Relaxed surfaces of TaNi6Ga (P4/mmm)

Miller indices refer to the conventional cell with roughly a = 3.6 Å, c = 7.1 Å. A slab's termination, or an adsorbate's site, needn't be the most stable one. Unless it was free, the lattice is the bulk crystal's, which may come from another functional.

A (112) slab (4 Ga, 24 Ni and 4 Ta atoms), relaxed in RPBE:
32
Lattice="5.1857 0 0 0 8.9367 0 0 0 21.2485" pbc="T T F"
Ga 2.593 1.431 7.37
Ni 2.593 5.935 7.432
Ni 1.298 3.662 7.456
Ni 3.887 3.662 7.456
Ta 0 5.912 7.535
Ni 1.293 8.166 7.539
Ni 3.892 8.166 7.539
Ni 0 1.432 7.56
Ta 2.593 4.435 9.477
Ni 1.3 2.176 9.587
Ni 3.886 2.176 9.587
Ni 0 4.412 9.566
Ni 1.289 6.66 9.566
Ni 3.897 6.66 9.566
Ga 0 8.885 9.586
Ni 2.593 8.9 9.578
Ni 1.304 0.681 11.683
Ni 3.882 0.681 11.683
Ni 2.593 2.93 11.683
Ni 1.293 5.166 11.662
Ni 3.892 5.166 11.662
Ni 0 7.378 11.67
Ga 2.593 7.393 11.662
Ta 0 2.906 11.771
Ta 2.593 1.429 13.714
Ni 2.593 5.909 13.688
Ni 1.299 8.112 13.709
Ni 3.886 8.112 13.709
Ni 0 1.407 13.817
Ni 1.295 3.679 13.793
Ni 3.891 3.679 13.793
Ga 0 5.91 13.878

A (112) slab with O added as an adsorbate (4 Ga, 24 Ni, 1 O and 4 Ta atoms), relaxed in RPBE with the first 16 atoms held:
33
Lattice="5.1857 0 0 0 8.9367 0 0 0 21.2485" pbc="T T F"
Ga 2.593 1.431 6.12
Ni 1.298 3.662 6.206
Ni 3.887 3.662 6.206
Ni 2.593 5.935 6.182
Ni 0 1.432 6.31
Ta 0 5.912 6.285
Ni 1.293 8.166 6.289
Ni 3.892 8.166 6.289
Ta 2.593 4.435 8.227
Ni 1.3 2.176 8.337
Ni 3.886 2.176 8.337
Ni 0 4.412 8.316
Ni 1.289 6.66 8.316
Ni 3.897 6.66 8.316
Ga 0 8.885 8.336
Ni 2.593 8.9 8.328
Ni 1.319 0.671 10.431
Ni 3.867 0.671 10.431
Ni 2.593 2.942 10.399
Ni 1.292 5.16 10.402
Ni 3.894 5.16 10.402
Ga 2.593 7.389 10.425
Ta 0 2.902 10.494
Ni 0 7.379 10.455
Ni 2.593 5.821 12.422
Ni 0 1.428 12.48
Ni 1.297 3.658 12.534
Ni 3.889 3.658 12.533
Ni 1.27 8.036 12.491
Ni 3.915 8.035 12.491
Ta 2.593 1.397 12.57
Ga 0 5.865 12.604
O 2.593 8.837 13.755

A (112) slab with O added as an adsorbate (4 Ga, 24 Ni, 1 O and 4 Ta atoms), relaxed in RPBE with the first 16 atoms held:
33
Lattice="5.1857 0 0 0 8.9367 0 0 0 21.2485" pbc="T T F"
Ga 2.593 1.431 6.12
Ni 1.298 3.662 6.206
Ni 3.887 3.662 6.206
Ni 2.593 5.935 6.182
Ni 0 1.432 6.31
Ta 0 5.912 6.285
Ni 1.293 8.166 6.289
Ni 3.892 8.166 6.289
Ta 2.593 4.435 8.227
Ni 1.3 2.176 8.337
Ni 3.886 2.176 8.337
Ni 0 4.412 8.316
Ni 1.289 6.66 8.316
Ni 3.897 6.66 8.316
Ga 0 8.885 8.336
Ni 2.593 8.9 8.328
Ni 1.321 0.69 10.427
Ni 3.883 0.684 10.442
Ni 2.581 2.942 10.405
Ni 1.287 5.158 10.399
Ni 3.888 5.169 10.405
Ni 0.027 7.377 10.424
Ga 2.571 7.399 10.394
Ta 5.17 2.888 10.52
Ni 2.569 5.907 12.411
Ni 3.855 8.048 12.386
Ni 1.292 3.731 12.498
Ni 3.878 3.709 12.525
Ni 1.22 8.067 12.522
Ni 5.117 1.35 12.61
Ta 2.592 1.466 12.554
Ga 5.164 5.905 12.617
O 1.449 0.597 13.801

A (112) slab with O added as an adsorbate (4 Ga, 24 Ni, 1 O and 4 Ta atoms), relaxed in RPBE with the first 16 atoms held:
33
Lattice="5.1857 0 0 0 8.9367 0 0 0 21.2485" pbc="T T F"
Ga 2.593 1.431 6.12
Ni 1.298 3.662 6.206
Ni 3.887 3.662 6.206
Ni 2.593 5.935 6.182
Ni 0 1.432 6.31
Ta 0 5.912 6.285
Ni 1.293 8.166 6.289
Ni 3.892 8.166 6.289
Ta 2.593 4.435 8.227
Ni 1.3 2.176 8.337
Ni 3.886 2.176 8.337
Ni 0 4.412 8.316
Ni 1.289 6.66 8.316
Ni 3.897 6.66 8.316
Ga 0 8.885 8.336
Ni 2.593 8.9 8.328
Ni 1.317 0.69 10.43
Ni 3.869 0.69 10.43
Ni 2.593 2.93 10.43
Ni 1.296 5.177 10.404
Ni 3.89 5.177 10.404
Ni 0 7.395 10.397
Ga 2.593 7.41 10.391
Ta 0 2.906 10.484
Ni 2.593 5.922 12.41
Ni 1.287 8.106 12.411
Ni 3.899 8.106 12.411
Ni 0 1.423 12.492
Ni 1.297 3.726 12.495
Ni 3.889 3.726 12.495
Ga 0 5.926 12.588
Ta 2.593 1.449 12.88
O 2.593 1.372 14.63

A (112) slab with S added as an adsorbate (4 Ga, 24 Ni, 1 S and 4 Ta atoms), relaxed in RPBE with the first 16 atoms held:
33
Lattice="5.1857 0 0 0 8.9367 0 0 0 21.2485" pbc="T T F"
Ga 2.593 1.431 6.12
Ni 1.298 3.662 6.206
Ni 3.887 3.662 6.206
Ni 2.593 5.935 6.182
Ni 0 1.432 6.31
Ta 0 5.912 6.285
Ni 1.293 8.166 6.289
Ni 3.892 8.166 6.289
Ta 2.593 4.435 8.227
Ni 1.3 2.176 8.337
Ni 3.886 2.176 8.337
Ni 0 4.412 8.316
Ni 1.289 6.66 8.316
Ni 3.897 6.66 8.316
Ga 0 8.885 8.336
Ni 2.593 8.9 8.328
Ni 1.317 0.67 10.439
Ni 3.869 0.67 10.439
Ni 2.593 2.934 10.399
Ni 1.296 5.163 10.405
Ni 3.89 5.163 10.405
Ni 0 7.378 10.432
Ga 2.593 7.396 10.43
Ta 0 2.9 10.5
Ni 2.593 5.857 12.439
Ni 0 1.427 12.507
Ta 2.593 1.438 12.549
Ni 1.298 3.672 12.529
Ni 3.888 3.672 12.529
Ni 1.257 8.058 12.493
Ni 3.929 8.058 12.493
Ga 0 5.871 12.592
S 2.593 8.62 14.184

A (112) slab with S added as an adsorbate (4 Ga, 24 Ni, 1 S and 4 Ta atoms), relaxed in RPBE with the first 16 atoms held:
33
Lattice="5.1857 0 0 0 8.9367 0 0 0 21.2485" pbc="T T F"
Ga 2.593 1.431 6.12
Ni 1.298 3.662 6.206
Ni 3.887 3.662 6.206
Ni 2.593 5.935 6.182
Ni 0 1.432 6.31
Ta 0 5.912 6.285
Ni 1.293 8.166 6.289
Ni 3.892 8.166 6.289
Ta 2.593 4.435 8.227
Ni 1.3 2.176 8.337
Ni 3.886 2.176 8.337
Ni 0 4.412 8.316
Ni 1.289 6.66 8.316
Ni 3.897 6.66 8.316
Ga 0 8.885 8.336
Ni 2.593 8.9 8.328
Ni 1.324 0.685 10.447
Ni 3.89 0.685 10.442
Ni 2.585 2.939 10.408
Ni 1.287 5.161 10.402
Ni 3.889 5.167 10.405
Ni 0.017 7.382 10.423
Ga 2.58 7.402 10.399
Ta 5.177 2.891 10.507
Ni 2.573 5.899 12.411
Ni 3.845 8.059 12.42
Ta 2.617 1.475 12.53
Ni 1.293 3.715 12.5
Ni 3.881 3.696 12.513
Ni 1.229 8.045 12.523
Ni 5.137 1.336 12.617
Ga 5.159 5.899 12.61
S 1.325 0.473 14.258
